Relaxed point defects in SrNb8O14 (Pbam)

Each is one defect in a periodic cell, named by the atoms that it adds and removes. Nearby atoms may have rearranged, and its site needn't be the most stable one. Unless it was free, the lattice is the bulk crystal's, which may come from another functional.

One interstitial Br atom (BrNb32O56Sr4, net moment 1 μB), relaxed in r2SCAN with the lattice free:
93
Lattice="-9.3814 -0.0306 -5.943 9.41 0.0166 -5.9871 -0.0405 -10.3013 5.9531" pbc="T T T"
Nb 1.122 -1.667 -8.972
O -0.004 -5.161 -8.936
O -2.568 -1.871 -8.917
O -2.387 -4.234 -7.464
O 2.278 -0.878 -7.461
O 4.757 -2.592 -7.425
O 0.066 -2.524 -7.433
O -4.609 -2.345 -7.428
Nb -1.157 -5.943 -7.327
Nb 1.143 -4.341 -7.338
Nb -3.515 -0.72 -7.289
Nb 5.875 -0.749 -7.329
Sr -0.039 -10.28 -5.974
O 2.432 -3.56 -5.972
Nb -1.123 -3.435 -5.968
Nb 3.566 -1.675 -5.957
O 7.142 -1.538 -5.954
Sr 0.04 -0.009 -6.01
Nb 1.113 -6.851 -5.939
O -2.412 -6.755 -5.939
Nb -5.817 -1.756 -5.945
O -2.211 -1.535 -5.936
Sr -4.384 -5.428 -5.304
Nb -1.13 -5.93 -4.57
Nb 1.15 -4.335 -4.596
Nb -3.477 -0.785 -4.559
Nb 5.857 -0.771 -4.57
O -2.29 -9.422 -4.473
O -0.058 -7.769 -4.488
O 2.4 -6.035 -4.485
O 7.104 -4.128 -4.504
O -4.61 -2.639 -4.473
O 4.757 -2.591 -4.492
O -9.346 -2.541 -4.462
O 0.052 -2.495 -4.518
O -7.14 -0.914 -4.463
O 2.258 -0.863 -4.495
O -2.399 -4.253 -4.423
O 5.073 -5.46 -3.872
O 2.634 -8.45 -3.09
Nb 3.702 -6.75 -3.086
Nb 5.879 -3.542 -3.092
O -4.724 -10.267 -2.976
O -0.025 -10.293 -2.979
Nb -1.13 -8.619 -2.985
O -2.179 -6.981 -3.007
O 7.229 -6.97 -2.972
O -0.038 -5.115 -2.984
O -7.253 -3.321 -2.95
O 2.077 -3.258 -3.025
Nb 1.067 -1.64 -2.978
O -4.693 -0.045 -2.976
Nb -5.907 -6.845 -2.908
O -4.718 -5.166 -2.895
Nb -3.587 -3.418 -2.911
O -2.508 -1.831 -2.933
Br 4.018 -4.629 -1.787
O 2.104 -6.237 -1.594
O -2.272 -9.372 -1.494
O 7.092 -9.39 -1.488
O -4.803 -7.691 -1.459
O 4.615 -7.687 -1.513
O 9.313 -7.744 -1.475
O -7.003 -6.057 -1.452
O -2.446 -4.243 -1.465
O 0.038 -2.503 -1.489
O 2.265 -0.87 -1.503
Nb -5.928 -9.518 -1.4
Nb 3.499 -9.48 -1.426
O -0.149 -7.788 -1.447
Nb -1.207 -5.932 -1.373
Nb 1.125 -4.39 -1.374
Sr -4.753 -5.128 -0.163
O -7.174 -8.765 -0.015
O 2.208 -8.731 -0.044
Nb -3.588 -8.59 -0.01
Nb 5.783 -8.593 -0.022
Nb 1.076 -6.862 -0.013
O -2.47 -6.718 0
Nb -1.11 -3.417 -0.015
O 2.279 -3.433 0.048
Nb -5.858 -9.567 1.34
Nb 3.489 -9.495 1.345
O -4.8 -7.826 1.433
Nb -1.204 -5.926 1.378
Nb 1.135 -4.358 1.384
O -2.308 -9.395 1.496
O -0.113 -7.778 1.484
O 4.589 -7.693 1.484
O 2.409 -6.035 1.489
O -0.059 -10.279 3.004
Nb -1.138 -8.598 2.98
O 2.454 -8.443 2.957
